Relaxed point defects in GaAl7O12 (R-3)

Each is one defect in a periodic cell, named by the atoms that it adds and removes. Nearby atoms may have rearranged, and its site needn't be the most stable one. Unless it was free, the lattice is the bulk crystal's, which may come from another functional.

One interstitial Li atom (Al28Ga4LiO48, charge -1), loosely relaxed in r2SCAN:
81
Lattice="-4.7878 -8.2928 0 -9.5756 0 0 0 -5.5285 -8.7039" pbc="T T T"
Al -11.934 -12.435 -8.443
Al -7.201 -12.414 -8.443
Al -9.585 -8.326 -8.442
O -13.592 -12.272 -7.62
O -8.846 -12.346 -7.609
O -6.219 -11.07 -7.585
O -11.054 -11.046 -7.608
O -8.821 -9.783 -7.61
O -4.054 -9.735 -7.626
O -6.401 -8.206 -7.627
O -11.242 -8.147 -7.585
O -8.617 -6.971 -7.62
O -3.901 -6.938 -7.625
O -6.473 -5.665 -7.585
O -1.725 -5.637 -7.62
Al -11.964 -9.667 -6.795
Al -7.173 -9.684 -6.796
Ga -9.574 -5.53 -6.811
Al -4.795 -5.53 -6.797
Li -4.784 -8.288 -6.602
Al -4.787 -11.051 -6.266
Al -7.172 -6.916 -6.266
Al -2.398 -6.917 -6.265
Ga -9.572 -11.058 -6.049
O -12.701 -10.936 -5.461
O -7.559 -10.943 -5.459
O -10.682 -9.373 -5.457
O -7.903 -8.412 -5.462
O -3.329 -5.537 -5.462
O -5.691 -4.574 -5.457
O -5.605 -9.602 -5.419
O -3.245 -8.351 -5.42
O -5.509 -6.936 -5.419
O -10.351 -6.762 -5.39
O -8.119 -5.588 -5.392
O -0.676 -4.243 -5.39
Al -9.567 -8.215 -4.585
Al -7.252 -4.183 -4.586
Al -2.327 -4.195 -4.586
Al -4.786 -8.296 -4.381
Al -7.099 -9.665 -4.128
Al -12.017 -9.612 -4.126
Al -4.817 -5.607 -4.127
Al -9.574 -5.53 -4.084
Ga -4.787 -2.766 -3.718
O -8.757 -9.421 -3.288
O -3.779 -4.293 -3.286
O -6.613 -2.876 -3.288
O -13.635 -9.59 -3.232
O -11.058 -8.274 -3.224
O -6.272 -8.276 -3.232
O -8.853 -6.997 -3.246
O -4.027 -7.017 -3.233
O -11.206 -5.419 -3.244
O -6.456 -5.444 -3.226
O -8.663 -4.172 -3.245
O -1.634 -2.871 -3.226
Al -11.938 -6.882 -2.378
Al -7.222 -6.902 -2.379
Al -9.564 -2.807 -2.379
Al -9.59 -8.345 -1.91
Al -7.13 -4.138 -1.912
Al -2.427 -4.11 -1.911
Ga -4.786 -8.295 -1.77
O -7.918 -8.178 -1.072
O -10.488 -6.906 -1.056
O -7.926 -5.636 -1.057
O -3.117 -5.641 -1.072
O -10.308 -4.052 -1.056
O -8.112 -2.774 -1.073
O -12.647 -8.168 -1.022
O -5.753 -6.874 -1.023
O -5.563 -4.127 -1.047
O -3.222 -2.759 -1.047
O -0.746 -1.552 -1.023
O -5.574 -1.418 -1.047
Al -9.574 -5.531 -0.179
Al -4.781 -5.506 -0.218
Al -4.786 -2.769 -0.174
Al -7.161 -1.403 -0.218
Al -2.417 -1.392 -0.218

One interstitial Li atom (Al28Ga4LiO48, atomic moments summing to 0.8 μB), loosely relaxed in r2SCAN:
81
Lattice="-4.7878 -8.2928 0 -9.5756 0 0 0 -5.5285 -8.7039" pbc="T T T"
Al -11.941 -12.436 -8.462
Al -7.198 -12.42 -8.462
Al -9.582 -8.321 -8.462
O -13.607 -12.267 -7.637
O -8.846 -12.347 -7.636
O -6.255 -11.067 -7.568
O -11.054 -11.045 -7.636
O -8.821 -9.783 -7.637
O -4.075 -9.73 -7.631
O -11.227 -8.182 -7.569
O -6.386 -8.191 -7.631
O -8.604 -6.962 -7.637
O -3.897 -6.96 -7.63
O -1.723 -5.654 -7.638
O -6.451 -5.636 -7.569
Al -11.974 -9.692 -6.792
Al -7.19 -9.664 -6.792
Ga -9.574 -5.53 -6.826
Al -4.77 -5.528 -6.792
Li -4.787 -8.297 -6.568
Al -4.804 -11.065 -6.276
Al -7.175 -6.895 -6.277
Al -2.378 -6.926 -6.277
Ga -9.574 -11.059 -6.193
O -12.718 -10.94 -5.493
O -7.898 -8.397 -5.493
O -3.318 -5.55 -5.494
O -7.833 -10.937 -5.407
O -10.55 -9.613 -5.408
O -5.668 -9.625 -5.433
O -3.193 -8.395 -5.433
O -5.497 -6.868 -5.432
O -10.328 -6.806 -5.412
O -8.093 -5.546 -5.413
O -5.55 -4.336 -5.408
O -0.725 -4.241 -5.413
Al -9.549 -8.251 -4.587
Al -2.368 -4.193 -4.587
Al -7.231 -4.148 -4.587
Al -4.786 -8.294 -4.379
Al -11.999 -9.651 -4.117
Al -7.143 -9.662 -4.117
Al -4.792 -5.569 -4.117
Al -9.574 -5.53 -4.106
O -13.642 -9.588 -3.252
O -8.735 -9.347 -3.313
O -11.05 -8.289 -3.256
O -6.268 -8.27 -3.252
O -8.846 -6.972 -3.257
O -4.024 -7.023 -3.253
O -11.188 -5.438 -3.256
O -6.446 -5.429 -3.257
O -3.725 -4.348 -3.313
O -8.688 -4.178 -3.256
O -6.688 -2.893 -3.313
O -1.649 -2.87 -3.257
Ga -4.787 -2.765 -2.803
Al -11.94 -6.897 -2.41
Al -7.208 -6.896 -2.41
Al -9.575 -2.797 -2.41
Al -9.569 -8.286 -1.933
Al -2.386 -4.157 -1.933
Al -7.189 -4.149 -1.933
Ga -4.786 -8.295 -1.778
O -7.91 -8.176 -1.081
O -10.493 -6.905 -1.077
O -7.925 -5.641 -1.077
O -3.12 -5.65 -1.081
O -5.579 -4.098 -1.054
O -10.305 -4.049 -1.077
O -8.116 -2.768 -1.081
O -3.238 -2.788 -1.056
O -5.541 -1.416 -1.056
O -12.637 -8.175 -1.035
O -5.753 -6.863 -1.036
O -0.755 -1.556 -1.036
Al -9.574 -5.531 -0.233
Al -4.781 -5.508 -0.23
Al -7.162 -1.401 -0.231
Al -2.414 -1.392 -0.231
Al -4.786 -2.766 -0.068

One interstitial Li atom (Al56Ga8LiO96, charge +1), relaxed in r2SCAN:
161
Lattice="0 11.057 4.352 9.5756 -5.5285 4.352 9.5756 5.5285 -4.352" pbc="T T T"
Ga 9.573 5.532 -2.477
Al 7.19 4.145 -1.918
Al 11.979 4.14 -1.926
Al 9.568 8.309 -1.925
O 3.909 1.429 -1.077
O 8.599 1.442 -1.066
O 13.438 1.392 -1.086
O 11.231 2.649 -1.105
O 16.011 2.645 -1.09
O 6.384 2.67 -1.077
O 4.071 4.194 -1.077
O 8.814 4.248 -1.052
O 13.636 4.244 -1.09
O 6.247 5.525 -1.109
O 11.058 5.504 -1.06
O 8.847 6.826 -1.06
O 6.503 8.408 -1.061
O 11.232 8.404 -1.102
O 8.649 9.69 -1.09
O 11.221 10.947 -1.09
O 8.85 12.545 -1.086
O 13.597 6.735 -1.047
Al 9.586 2.783 -0.231
Al 14.362 2.761 -0.236
Al 7.196 6.895 -0.236
Al 11.932 6.903 -0.237
Al 9.573 11.059 -0.236
Al 4.788 2.766 -0.013
Al 2.409 1.385 0.24
Al 7.172 1.394 0.24
Al 11.99 1.387 0.236
Al 16.746 1.401 0.231
Al 4.782 5.515 0.24
Al 9.573 5.528 0.236
Al 14.351 5.492 0.237
Al 7.204 9.676 0.231
Al 11.944 9.704 0.237
Al 9.569 13.802 0.236
O 15.329 6.85 1.047
O 12.63 8.178 1.047
O 3.129 -0.104 1.104
O 7.855 -0.118 1.06
O 12.702 -0.121 1.109
O 17.414 -0.124 1.066
O 0.757 1.549 1.06
O 5.529 1.465 1.104
O 10.333 1.543 1.061
O 15.091 1.464 1.052
O 3.292 2.772 1.104
O 8.101 2.762 1.105
O 12.876 2.782 1.06
O 17.685 2.759 1.105
O 10.296 4.042 1.09
O 15.125 4.036 1.06
O 5.542 4.057 1.104
O 3.133 5.635 1.104
O 7.924 5.644 1.086
O 12.701 5.636 1.102
O 5.751 6.863 1.06
O 10.494 6.899 1.09
O 7.91 8.184 1.105
O 10.296 9.761 1.06
O 5.548 9.859 1.066
O 8.086 11.077 1.052
O 12.894 11.061 1.102
O 10.335 12.336 1.06
O 7.908 13.938 1.109
O 10.533 15.159 1.061
Ga 14.363 8.293 1.776
Al 4.792 -0.026 1.94
Ga 9.574 -0.004 1.875
Al 14.369 0.006 1.918
Al 11.952 4.148 1.925
Al 2.369 4.156 1.94
Al 7.202 4.163 1.941
Al 16.768 4.151 1.926
Ga 4.792 8.293 1.875
Al 9.575 8.281 1.926
Al 7.185 12.431 1.918
Al 11.979 12.453 1.925
Li 4.786 13.808 2.176
Al 7.172 -1.396 2.427
Al 11.967 -1.374 2.434
Al 9.577 2.776 2.426
Al 2.383 6.906 2.426
Al 7.199 6.909 2.427
Al 11.949 6.894 2.412
Al 16.782 6.901 2.412
Al 4.782 11.049 2.435
Al 14.359 11.083 2.412
Ga 14.36 2.764 2.477
Ga 9.578 11.061 2.477
Ga 4.788 2.764 2.577
O 11.244 -2.881 3.243
O 6.257 -0.004 3.25
O 11.241 2.873 3.247
O 16.018 5.423 3.248
O 13.609 7.001 3.248
O 1.466 8.298 3.247
O 11.05 8.295 3.247
O 15.86 8.286 3.248
O 13.621 9.593 3.248
O 6.449 11.177 3.243
O 16.022 11.161 3.248
O 8.618 -4.101 3.291
O 8.817 -1.279 3.292
O 11.066 -0.02 3.3
O 13.603 1.198 3.286
O 8.855 1.296 3.292
O 6.521 2.879 3.305
O 3.822 4.207 3.305
O 8.658 4.158 3.262
O 13.401 4.195 3.292
O 6.45 5.421 3.25
O 11.227 5.414 3.266
O 4.026 7.021 3.292
O 8.855 7.015 3.262
O 6.275 8.275 3.292
O 8.818 9.514 3.291
O 18.394 9.508 3.292
O 4.06 9.593 3.3
O 1.737 11.181 3.286
O 11.296 11.175 3.292
Al 9.582 -2.745 4.116
Al 7.207 1.353 4.115
Al 11.948 1.381 4.121
Al 9.579 5.529 4.116
Al 14.369 5.543 4.112
Al 4.8 5.565 4.115
Al 2.405 9.656 4.122
Al 7.161 9.67 4.117
Al 11.979 9.663 4.112
Al 16.742 9.672 4.112
Al 14.364 8.295 4.365
Al 9.578 -0.002 4.588
Al 7.219 4.154 4.589
Al 11.956 4.162 4.587
Al 4.789 8.296 4.588
Al 9.565 8.274 4.583
O 10.302 -1.488 5.438
O 7.93 0.11 5.442
O 10.502 1.367 5.442
O 12.648 2.649 5.413
O 10.304 4.231 5.412
O 5.555 4.322 5.399
O 8.093 5.553 5.412
O 5.516 6.813 5.442
O 10.337 6.809 5.404
O 15.08 6.864 5.429
O 3.14 8.412 5.442
O 12.767 8.386 5.429
O 10.552 9.615 5.418
O 15.243 9.628 5.429
O 5.713 9.665 5.438
O 7.92 2.653 5.454
O 12.905 5.533 5.462
O 7.92 8.408 5.457
Al 9.583 2.748 6.277
Al 7.172 6.917 6.278
Al 11.96 6.912 6.27
Ga 9.578 5.525 6.829

One interstitial Na atom (Al28Ga4NaO48, charge +1), loosely relaxed in r2SCAN:
81
Lattice="-4.7878 -8.2928 0 -9.5756 0 0 0 -5.5285 -8.7039" pbc="T T T"
Al -11.942 -12.441 -8.471
Al -9.555 -8.327 -8.47
Al -4.76 -8.287 -8.474
O -8.835 -12.393 -7.732
O -6.254 -11.034 -7.687
O -8.584 -6.987 -7.65
O -1.664 -5.634 -7.74
O -13.608 -12.277 -7.632
O -11.039 -11.044 -7.648
O -8.782 -9.805 -7.641
O -4.042 -9.78 -7.619
O -11.21 -8.18 -7.599
O -6.401 -8.161 -7.629
O -3.83 -6.91 -7.607
O -6.454 -5.638 -7.61
Ga -9.527 -5.568 -6.855
Al -11.962 -9.676 -6.784
Al -7.133 -9.621 -6.81
Al -4.812 -5.561 -6.802
Na -7.164 -12.444 -6.537
Al -4.725 -11.035 -6.273
Al -2.402 -6.974 -6.265
Al -7.149 -6.92 -6.291
Ga -9.585 -11.026 -6.219
O -12.658 -10.957 -5.466
O -5.706 -9.685 -5.469
O -7.901 -8.416 -5.476
O -5.494 -6.816 -5.456
O -10.528 -9.608 -5.424
O -3.134 -8.435 -5.447
O -10.329 -6.791 -5.433
O -8.072 -5.552 -5.426
O -3.283 -5.561 -5.388
O -5.503 -4.319 -5.443
O -7.873 -10.962 -5.333
O -0.701 -4.203 -5.344
Al -9.556 -8.269 -4.604
Al -4.775 -8.309 -4.602
Al -7.17 -4.154 -4.605
Al -2.351 -4.158 -4.324
Al -11.966 -9.663 -4.117
Al -7.158 -9.673 -4.126
Al -4.762 -5.566 -4.124
Al -9.548 -5.521 -4.125
O -13.627 -9.604 -3.309
O -8.808 -9.509 -3.297
O -11.029 -8.295 -3.26
O -6.25 -8.282 -3.342
O -8.837 -7.019 -3.31
O -4.001 -7.032 -3.3
O -6.422 -5.407 -3.297
O -8.627 -4.154 -3.272
O -6.481 -2.883 -3.305
O -11.181 -5.416 -3.204
O -3.82 -4.225 -3.22
O -1.659 -2.861 -3.191
Al -7.172 -6.906 -2.566
Ga -4.776 -2.757 -2.471
Al -11.943 -6.917 -2.418
Al -9.543 -2.783 -2.419
Al -9.569 -8.285 -1.952
Al -7.17 -4.15 -1.953
Ga -4.76 -8.309 -1.898
Al -2.363 -4.16 -1.805
O -7.877 -8.204 -1.181
O -5.717 -6.842 -1.151
O -7.932 -5.652 -1.167
O -12.63 -8.186 -1.066
O -10.484 -6.913 -1.099
O -3.112 -5.659 -1.074
O -10.275 -4.047 -1.06
O -5.535 -4.036 -1.071
O -8.084 -2.772 -1.111
O -0.727 -1.558 -1.073
O -5.485 -1.462 -1.061
O -3.284 -2.784 -1.028
Al -7.146 -1.405 -0.253
Al -9.564 -5.545 -0.246
Al -4.773 -5.502 -0.247
Al -2.378 -1.393 -0.245
Al -7.186 -6.908 -0.046

One interstitial Na atom (Al28Ga4NaO48, charge -1), loosely relaxed in r2SCAN:
81
Lattice="-4.7878 -8.2928 0 -9.5756 0 0 0 -5.5285 -8.7039" pbc="T T T"
Al -11.932 -12.447 -8.444
Al -7.193 -12.406 -8.445
Al -9.596 -8.323 -8.444
O -3.993 -9.807 -7.689
O -6.494 -8.223 -7.687
O -3.869 -6.851 -7.686
O -13.589 -12.29 -7.619
O -8.832 -12.323 -7.61
O -11.041 -11.069 -7.609
O -6.211 -11.058 -7.581
O -8.848 -9.781 -7.611
O -11.255 -8.147 -7.58
O -8.633 -6.965 -7.618
O -6.466 -5.677 -7.581
O -1.712 -5.626 -7.62
Al -11.936 -9.698 -6.81
Al -7.214 -9.694 -6.81
Ga -9.575 -5.53 -6.81
Al -4.783 -5.492 -6.812
Na -4.786 -8.295 -6.622
Al -4.789 -11.073 -6.257
Al -7.189 -6.904 -6.257
Al -2.38 -6.908 -6.258
Ga -9.573 -11.059 -6.027
O -7.576 -10.95 -5.469
O -12.698 -10.931 -5.465
O -10.667 -9.384 -5.469
O -7.901 -8.418 -5.466
O -3.336 -5.536 -5.466
O -5.688 -4.554 -5.468
O -10.34 -6.765 -5.388
O -8.123 -5.576 -5.39
O -0.686 -4.252 -5.388
O -5.607 -9.657 -5.342
O -3.195 -8.326 -5.343
O -5.556 -6.906 -5.34
Al -9.561 -8.219 -4.584
Al -7.251 -4.176 -4.585
Al -2.335 -4.198 -4.584
Al -4.786 -8.295 -4.331
Al -7.095 -9.676 -4.121
Al -12.01 -9.602 -4.12
Al -4.829 -5.605 -4.121
Al -9.574 -5.53 -4.084
Ga -4.788 -2.767 -3.7
O -8.75 -9.416 -3.282
O -3.779 -4.302 -3.281
O -6.621 -2.872 -3.283
O -13.626 -9.587 -3.209
O -11.044 -8.271 -3.222
O -6.275 -8.286 -3.207
O -8.848 -6.993 -3.249
O -4.034 -7.01 -3.209
O -11.205 -5.426 -3.248
O -6.465 -5.432 -3.223
O -8.669 -4.169 -3.249
O -1.638 -2.885 -3.223
Al -11.937 -6.886 -2.379
Al -7.219 -6.898 -2.38
Al -9.567 -2.806 -2.38
Al -9.584 -8.331 -1.916
Al -7.143 -4.138 -1.918
Al -2.419 -4.122 -1.917
Ga -4.785 -8.295 -1.746
O -7.912 -8.16 -1.081
O -10.482 -6.91 -1.055
O -3.105 -5.655 -1.081
O -7.924 -5.628 -1.056
O -10.315 -4.055 -1.055
O -5.559 -4.14 -1.07
O -8.129 -2.777 -1.081
O -3.212 -2.748 -1.072
O -5.588 -1.414 -1.071
O -12.643 -8.173 -1.016
O -5.751 -6.868 -1.018
O -0.752 -1.552 -1.017
Al -4.786 -2.768 -0.267
Al -9.573 -5.53 -0.179
Al -4.763 -5.514 -0.222
Al -7.176 -1.413 -0.222
Al -2.418 -1.373 -0.222

One interstitial Na atom (Al28Ga4NaO48, atomic moments summing to 0.8 μB), loosely relaxed in r2SCAN:
81
Lattice="-4.7878 -8.2928 0 -9.5756 0 0 0 -5.5285 -8.7039" pbc="T T T"
Al -11.937 -12.445 -8.461
Al -7.192 -12.412 -8.462
Al -9.592 -8.319 -8.462
O -4.023 -9.786 -7.698
O -6.46 -8.207 -7.696
O -3.874 -6.888 -7.696
O -13.604 -12.281 -7.638
O -8.836 -12.332 -7.636
O -11.046 -11.06 -7.636
O -6.251 -11.059 -7.56
O -8.838 -9.782 -7.637
O -11.236 -8.182 -7.561
O -8.617 -6.956 -7.638
O -6.447 -5.642 -7.561
O -1.712 -5.644 -7.639
Al -11.953 -9.712 -6.799
Al -7.218 -9.672 -6.798
Ga -9.574 -5.53 -6.827
Al -4.763 -5.5 -6.799
Na -4.785 -8.296 -6.564
Al -4.81 -11.091 -6.27
Al -7.195 -6.877 -6.272
Al -2.353 -6.917 -6.272
Ga -9.573 -11.059 -6.193
O -12.721 -10.934 -5.499
O -7.891 -8.398 -5.499
O -3.323 -5.555 -5.5
O -7.843 -10.945 -5.405
O -5.685 -9.685 -5.367
O -10.538 -9.617 -5.405
O -3.133 -8.38 -5.368
O -10.314 -6.807 -5.411
O -5.54 -6.824 -5.366
O -8.099 -5.533 -5.412
O -5.552 -4.324 -5.405
O -0.734 -4.254 -5.411
Al -9.539 -8.251 -4.586
Al -2.373 -4.2 -4.586
Al -7.235 -4.14 -4.586
Al -4.787 -8.294 -4.322
Al -7.138 -9.676 -4.108
Al -11.99 -9.639 -4.108
Al -4.807 -5.567 -4.108
Al -9.574 -5.53 -4.106
O -8.729 -9.346 -3.314
O -8.841 -6.968 -3.26
O -11.187 -5.444 -3.259
O -3.727 -4.354 -3.314
O -8.693 -4.175 -3.26
O -6.692 -2.888 -3.314
O -13.635 -9.587 -3.231
O -11.036 -8.285 -3.247
O -6.271 -8.277 -3.231
O -4.028 -7.017 -3.232
O -6.457 -5.418 -3.248
O -1.653 -2.885 -3.248
Ga -4.787 -2.765 -2.848
Al -11.937 -6.898 -2.407
Al -7.209 -6.892 -2.408
Al -9.577 -2.8 -2.407
Al -9.566 -8.283 -1.936
Al -2.385 -4.161 -1.936
Al -7.194 -4.148 -1.936
Ga -4.785 -8.295 -1.749
O -7.905 -8.16 -1.09
O -10.487 -6.908 -1.074
O -3.108 -5.662 -1.091
O -7.925 -5.634 -1.074
O -10.31 -4.052 -1.073
O -5.575 -4.11 -1.074
O -8.132 -2.772 -1.091
O -3.23 -2.777 -1.077
O -5.554 -1.414 -1.077
O -12.634 -8.18 -1.029
O -5.75 -6.857 -1.03
O -0.761 -1.557 -1.029
Al -9.574 -5.531 -0.235
Al -4.764 -5.511 -0.238
Al -7.174 -1.414 -0.238
Al -2.42 -1.375 -0.238
Al -4.785 -2.767 -0.14

One interstitial C atom (Al28CGa4O48, charge +2), loosely relaxed in r2SCAN:
81
Lattice="-4.7878 -8.2928 0 -9.5756 0 0 0 -5.5285 -8.7039" pbc="T T T"
Al -11.922 -12.464 -8.455
Al -7.306 -12.377 -8.375
Al -9.571 -8.3 -8.448
Al -4.695 -8.16 -8.36
O -6.219 -11.059 -7.659
O -1.667 -5.567 -7.715
O -13.581 -12.276 -7.64
O -8.904 -12.346 -7.573
O -11.072 -11.04 -7.627
O -8.815 -9.77 -7.632
O -4.068 -9.74 -7.648
O -6.388 -8.212 -7.65
O -11.221 -8.144 -7.609
O -8.587 -6.962 -7.612
O -3.81 -6.845 -7.573
O -6.432 -5.657 -7.567
Al -11.956 -9.654 -6.778
Al -7.163 -9.658 -6.787
Ga -9.559 -5.531 -6.828
Al -4.792 -5.525 -6.705
Al -2.373 -6.916 -6.269
Ga -9.562 -11.06 -6.177
Al -4.776 -11.037 -6.242
Al -7.147 -6.901 -6.234
O -12.686 -10.937 -5.477
O -5.691 -9.653 -5.465
O -3.111 -8.426 -5.488
O -3.242 -5.496 -5.459
O -7.81 -10.917 -5.449
O -10.521 -9.629 -5.402
O -7.893 -8.393 -5.447
O -10.325 -6.798 -5.418
O -5.469 -6.798 -5.4
O -8.066 -5.541 -5.37
O -0.695 -4.222 -5.424
O -5.514 -4.337 -5.31
Al -9.562 -8.272 -4.591
Al -4.745 -8.309 -4.625
Al -7.208 -4.108 -4.618
Al -2.31 -4.1 -4.593
Al -11.969 -9.667 -4.117
Al -7.14 -9.656 -4.138
Al -4.503 -5.575 -4.087
Al -9.585 -5.527 -4.123
O -3.844 -7.14 -3.383
O -13.628 -9.621 -3.322
O -8.788 -9.491 -3.282
O -6.261 -8.262 -3.294
O -8.92 -7.032 -3.264
O -8.714 -4.128 -3.265
O -3.695 -4.086 -3.333
O -6.526 -2.925 -3.277
O -1.637 -2.828 -3.257
O -11.023 -8.35 -3.218
O -11.197 -5.401 -3.249
O -6.741 -5.491 -3.078
Ga -4.768 -2.749 -2.54
Al -7.366 -7.081 -2.422
Al -11.888 -6.91 -2.416
C -5.511 -5.528 -2.371
Al -9.618 -2.739 -2.429
Ga -4.696 -8.326 -1.969
Al -9.63 -8.336 -1.908
Al -7.448 -4.156 -1.913
Al -2.367 -4.136 -1.931
O -5.637 -6.658 -1.381
O -5.587 -4.412 -1.422
O -7.919 -8.187 -1.082
O -10.494 -6.931 -1.06
O -3.107 -5.642 -1.106
O -10.307 -4.017 -1.072
O -8.131 -2.744 -1.077
O -0.74 -1.501 -1.078
O -12.629 -8.193 -1.037
O -7.992 -5.679 -1.005
O -3.338 -2.788 -1.031
O -5.51 -1.566 -1.041
Al -9.634 -5.514 -0.186
Al -7.167 -1.415 -0.2
Al -2.367 -1.367 -0.234
Al -4.669 -5.507 -0.121

One interstitial C atom (Al28CGa4O48, charge +4), loosely relaxed in r2SCAN:
81
Lattice="-4.7878 -8.2928 0 -9.5756 0 0 0 -5.5285 -8.7039" pbc="T T T"
Al -11.912 -12.456 -8.473
Al -7.29 -12.5 -8.527
Al -9.612 -8.293 -8.534
Al -4.748 -8.275 -8.471
O -13.65 -12.273 -7.654
O -11.088 -11.026 -7.664
O -8.908 -9.773 -7.669
O -8.89 -12.369 -7.638
O -4.035 -9.798 -7.625
O -11.207 -8.129 -7.603
O -6.37 -8.094 -7.633
O -8.576 -7.018 -7.635
O -3.846 -6.918 -7.6
O -6.462 -5.615 -7.56
O -1.723 -5.617 -7.633
O -6.589 -11.052 -7.4
Al -7.377 -9.323 -6.997
Ga -9.566 -5.619 -6.91
Al -11.88 -9.591 -6.792
Al -4.778 -5.566 -6.764
Al -4.404 -11.03 -6.375
Ga -9.671 -11.119 -6.298
Al -2.407 -6.9 -6.274
Al -7.145 -6.824 -6.245
C -6.549 -11.188 -6.029
O -5.856 -10 -5.603
O -1.006 -3.963 -5.61
O -7.876 -8.444 -5.466
O -3.129 -8.426 -5.45
O -7.788 -11.133 -5.408
O -12.569 -10.953 -5.422
O -10.482 -9.631 -5.441
O -5.51 -6.839 -5.405
O -10.319 -6.733 -5.399
O -3.327 -5.56 -5.406
O -8.167 -5.486 -5.414
O -5.534 -4.333 -5.38
Al -9.567 -8.29 -4.595
Al -4.659 -8.178 -4.468
Al -7.177 -4.163 -4.532
Al -2.466 -4.353 -4.363
Al -11.94 -9.68 -4.093
Al -4.832 -5.549 -4.082
Al -7.17 -9.642 -3.982
Al -9.486 -5.648 -4.001
O -13.647 -9.597 -3.349
O -8.82 -9.558 -3.314
O -11.017 -8.305 -3.264
O -6.217 -8.278 -3.314
O -8.791 -7.095 -3.262
O -11.153 -5.444 -3.251
O -8.683 -4.166 -3.3
O -4.003 -6.984 -3.236
O -6.468 -5.429 -3.232
O -3.852 -4.242 -3.201
O -6.503 -2.904 -3.25
O -1.686 -2.897 -3.248
Al -9.568 -2.781 -2.451
Al -11.914 -6.932 -2.405
Al -7.166 -6.922 -2.415
Ga -4.8 -2.771 -2.444
Al -9.565 -8.31 -1.921
Al -7.194 -4.162 -1.897
Ga -4.769 -8.298 -1.823
Al -2.36 -4.129 -1.841
O -7.891 -8.21 -1.122
O -10.476 -6.925 -1.097
O -7.934 -5.658 -1.075
O -3.057 -5.661 -1.109
O -10.29 -4.036 -1.102
O -8.105 -2.765 -1.1
O -5.49 -1.478 -1.062
O -0.763 -1.543 -1.082
O -12.631 -8.182 -1.049
O -5.755 -6.844 -1.019
O -5.57 -4.081 -0.979
O -3.302 -2.794 -1.031
Al -4.67 -5.522 -0.381
Al -9.597 -5.533 -0.274
Al -7.139 -1.39 -0.26
Al -2.411 -1.39 -0.226

One interstitial C atom (Al28CGa4O48), loosely relaxed in r2SCAN:
81
Lattice="-4.7878 -8.2928 0 -9.5756 0 0 0 -5.5285 -8.7039" pbc="T T T"
Al -11.932 -12.435 -8.462
Al -9.589 -8.352 -8.449
Al -4.796 -8.207 -8.433
Al -7.192 -12.443 -8.345
O -13.628 -12.253 -7.661
O -8.85 -12.363 -7.615
O -11.057 -11.046 -7.61
O -6.237 -11.012 -7.565
O -8.8 -9.799 -7.634
O -4.056 -9.709 -7.554
O -11.231 -8.21 -7.566
O -6.446 -8.149 -7.574
O -8.633 -6.96 -7.647
O -3.871 -6.905 -7.578
O -6.461 -5.626 -7.563
O -1.761 -5.709 -7.534
Ga -9.587 -5.534 -6.826
Al -11.971 -9.676 -6.74
Al -7.177 -9.645 -6.747
Al -4.801 -5.541 -6.728
Al -7.182 -6.909 -6.263
Ga -9.584 -11.067 -6.205
Al -4.814 -11.04 -6.225
Al -2.417 -6.936 -6.232
O -7.942 -8.408 -5.452
O -12.712 -10.966 -5.445
O -7.866 -10.949 -5.391
O -5.724 -9.66 -5.406
O -10.543 -9.643 -5.389
O -3.142 -8.433 -5.413
O -10.352 -6.824 -5.378
O -5.527 -6.811 -5.422
O -8.121 -5.55 -5.42
O -3.342 -5.528 -5.42
O -5.551 -4.314 -5.394
O -0.749 -4.234 -5.397
Al -9.588 -8.287 -4.573
Al -4.798 -8.285 -4.566
Al -7.216 -4.16 -4.582
Al -2.407 -4.175 -4.553
Al -11.986 -9.672 -4.094
Al -7.168 -9.682 -4.096
Al -4.801 -5.578 -4.071
Al -9.607 -5.535 -4.128
O -13.655 -9.657 -3.279
O -8.82 -9.514 -3.273
O -6.305 -8.26 -3.313
O -3.975 -7.074 -3.338
O -8.898 -7.021 -3.27
O -11.238 -5.423 -3.252
O -6.519 -5.405 -3.314
O -8.668 -4.185 -3.259
O -6.513 -2.885 -3.267
O -11.043 -8.318 -3.231
O -3.851 -4.215 -3.239
O -1.68 -2.899 -3.232
Al -7.285 -6.905 -2.511
Al -11.962 -6.914 -2.415
Al -9.589 -2.868 -2.401
Ga -4.788 -2.754 -2.443
Ga -4.694 -8.52 -1.86
Al -9.588 -8.283 -1.909
Al -7.171 -4.16 -1.902
Al -2.369 -4.156 -1.898
O -5.393 -6.196 -1.524
O -12.559 -8.199 -1.062
O -7.887 -8.198 -1.115
O -10.472 -6.903 -1.073
O -7.881 -5.678 -1.082
O -10.276 -4.117 -1.082
O -8.101 -2.777 -1.088
O -3.064 -5.609 -1.036
O -5.56 -3.892 -0.981
O -3.296 -2.788 -1.026
O -0.785 -1.715 -1.048
O -5.498 -1.424 -1.017
C -5.653 -7.259 -0.831
Al -9.549 -5.559 -0.22
Al -7.159 -1.407 -0.208
Al -2.398 -1.405 -0.204
Al -4.691 -5.288 -0.135
